Relaxed point defects in OsBeSi (P3112)

Each is one defect in a periodic cell, named by the atoms that it adds and removes. Nearby atoms may have rearranged, and its site needn't be the most stable one. Unless it was free, the lattice is the bulk crystal's, which may come from another functional.

One interstitial H atom (Be9HOs9Si9), relaxed in r2SCAN with the lattice free:
28
Lattice="6.549 3.781 0 -6.558 3.7967 0.0296 4.355 0.0191 6.2194" pbc="T T T"
Os -1.052 1.903 0.043
Be -3.254 3.164 0.048
Be 1.115 3.159 0.036
Os 1.124 5.697 0.041
Si -5.473 4.411 0.057
Si 3.276 4.392 0.066
Os -3.239 5.701 0.057
Be -1.082 6.946 0.057
Be -1.164 3.226 2.033
Os 1.091 1.866 2.103
Be 3.293 3.135 2.112
Si 5.495 4.344 2.079
Si -3.243 4.404 2.124
Si 1.156 4.411 2.112
Os -1.086 5.664 2.124
Os 3.282 5.68 2.124
Be 1.106 6.928 2.132
H -0.243 2.391 3.152
Be 4.361 1.291 4.171
Si 2.206 2.593 4.191
Si 6.549 2.568 4.18
Os -0.03 3.809 4.2
Os 4.368 3.8 4.18
Os 8.719 3.806 4.179
Be 2.169 5.082 4.192
Si 4.317 6.384 4.224
Be 6.569 4.957 4.271
Si 3.249 4.438 6.238
